Relaxed surfaces of Nd2CuO4 (I4/mmm)

Miller indices refer to the conventional cell with roughly a = 3.9 Å, c = 12.2 Å. A slab's termination, or an adsorbate's site, needn't be the most stable one. Unless it was free, the lattice is the bulk crystal's, which may come from another functional.

A (001) slab with H added as an adsorbate (4 Cu, 1 H, 8 Nd and 16 O atoms, net moment 0.8 μB), relaxed in r2SCAN with the first 9 atoms held:
29
Lattice="5.5819 0 0 0 5.5819 0 0 0 27.8023" pbc="T T F"
Cu 2.789 2.792 6.55
O 1.59 1.592 6.85
O 3.989 3.993 6.849
Nd 2.789 0.001 8.324
Nd 5.58 2.792 8.325
O 4.192 1.388 9.447
O 1.386 4.196 9.448
O 1.391 1.395 9.702
O 4.187 4.189 9.702
Nd 5.581 0 10.826
Nd 2.791 2.79 10.816
O 4.178 1.405 12.558
O 1.409 4.173 12.566
Cu 0.008 2.792 12.653
Cu 2.79 5.575 12.653
O 1.386 1.381 12.769
O 4.203 4.196 12.77
Nd 5.566 0.018 14.424
Nd 2.826 2.758 14.441
O 1.393 4.181 15.542
O 4.204 1.383 15.552
O 1.435 1.391 15.897
O 4.185 4.153 15.897
H 1.317 4.273 16.541
Nd 2.979 0.104 17.091
Nd 5.489 2.614 17.082
O 1.331 4.26 18.103
O 4.439 1.153 18.525
Cu 0.115 5.474 18.597

A (001) slab with H added as an adsorbate (4 Cu, 1 H, 8 Nd and 16 O atoms, net moment 1 μB), relaxed in r2SCAN with the first 9 atoms held:
29
Lattice="5.5819 0 0 0 5.5819 0 0 0 27.8023" pbc="T T F"
Cu 2.789 2.792 6.55
O 1.59 1.592 6.85
O 3.989 3.993 6.849
Nd 2.789 0.001 8.324
Nd 5.58 2.792 8.325
O 4.192 1.388 9.447
O 1.386 4.196 9.448
O 1.391 1.395 9.702
O 4.187 4.189 9.702
Nd 5.579 0.002 10.833
Nd 2.793 2.788 10.816
O 4.167 1.415 12.514
O 1.413 4.167 12.58
Cu 2.8 0.003 12.659
Cu 5.578 2.781 12.659
O 1.379 1.373 12.762
O 4.207 4.203 12.759
Nd 2.773 2.808 14.475
Nd 0.039 5.542 14.497
O 4.194 1.387 15.554
O 1.406 4.176 15.689
O 1.423 1.392 15.843
O 4.187 4.159 15.842
Nd 2.873 0.034 16.973
Nd 5.549 2.709 16.972
O 4.443 1.14 18.411
O 1.393 4.188 18.65
Cu 0.087 5.494 18.682
H 1.654 3.926 19.539

A (001) slab (4 Cu, 8 Nd and 16 O atoms), relaxed in r2SCAN with the first 9 atoms held:
28
Lattice="5.5819 0 0 0 5.5819 0 0 0 27.8023" pbc="T T F"
Cu 2.789 2.792 6.55
O 1.59 1.592 6.85
O 3.989 3.993 6.849
Nd 2.789 0.001 8.324
Nd 5.58 2.792 8.325
O 4.192 1.388 9.447
O 1.386 4.196 9.448
O 1.391 1.395 9.702
O 4.187 4.189 9.702
Nd 2.791 2.79 10.818
Nd 0 5.581 10.831
O 4.179 1.402 12.54
O 1.41 4.171 12.543
Cu 0.004 2.785 12.656
Cu 2.796 5.576 12.656
O 1.389 1.379 12.767
O 4.202 4.192 12.765
Nd 2.803 2.778 14.478
Nd 0.013 5.568 14.49
O 4.197 1.382 15.606
O 1.41 4.172 15.608
O 1.419 1.388 15.86
O 4.193 4.162 15.859
Nd 0.015 2.774 16.984
Nd 2.808 5.566 16.984
O 4.409 1.175 18.454
O 1.224 4.355 18.458
Cu 0.025 5.557 18.754
